Computed properties of CaZnSbH (R-3m)

CaZnSbH was built from CaZnPH (R-3m; itself a constructed crystal) by replacing P by Sb.

Quantum ESPRESSO relaxed the cell in PBEsol, with GBRV 1.5 ultrasoft PBEsol pseudopotentials, cutoffs of 45 Ry for the orbitals and 360 Ry for the density, and Gaussian smearing of 0.02 eV. That geometry also served for the hybrid HSE06 (VASP). A copy was also relaxed with the machine-learned potential PET-MAD-S 1.6 and r2SCAN (VASP).

Computing times, on virtual CPUs of a shared Intel Xeon server
Method | k-points | One run
PBEsol (Quantum ESPRESSO) | 7×7×7 | 3.1 min on 4 CPUs
r2SCAN (VASP) | 7×7×7 | not given
HSE06 (VASP) | 4×4×4 | not given
DD-r2SCANH (VASP) | 4×4×4 | not given
PET-MAD-S 1.6 | n/a | under 1 s on 1 CPU
One run is the wall time to compute the 8-atom cell from scratch, at fixed geometry with those k-points, plus any analysis of its bands, orbitals and charges, which differs between methods. One run of DD-r2SCANH (VASP) leaves out the run for its permittivity.

Spin-orbit coupling is left out of the properties listed below, though the crystal holds Sb.

Band gap (eV): PBEsol gives 0.43, HSE06 gives 1.05, r2SCAN gives 0.80
Formation energy (eV/atom): PBEsol gives −0.541, PET-MAD-S 1.6 gives −0.650, r2SCAN gives −0.640
Volume per atom (Å³): PBEsol gives 20.19, PET-MAD-S 1.6 gives 20.75, r2SCAN gives 21.02
Bulk modulus (GPa): PBEsol gives 49, PET-MAD-S 1.6 gives 45
Harmonic-mean electron mass (m_e): PBEsol gives 0.531, r2SCAN gives 0.524
Harmonic-mean hole mass (m_e): PBEsol gives 0.16, r2SCAN gives 0.18

In PBEsol the gap is indirect; the valence edge is mainly Sb p; the conduction edge is mainly Ca d. N12 in the program VASP disagrees on the formation energy, giving −0.369 eV/atom.

At 0 K, PBEsol finds no imaginary vibration at the zone centre.

The crystal is trigonal (R-3m). Its primitive cell in extended XYZ format, in Å:
8
Lattice="-2.1561 3.7345 0 2.1561 3.7345 0 2.1561 -1.2448 -10.0312" pbc="T T T"
H 0 2.49 -4.505
H 2.156 3.734 -5.526
Sb 2.156 1.245 -8.1
Sb 0 4.979 -1.931
Ca 0 0 0
Ca 2.156 1.245 -5.016
Zn 0 2.49 -2.808
Zn 2.156 3.734 -7.223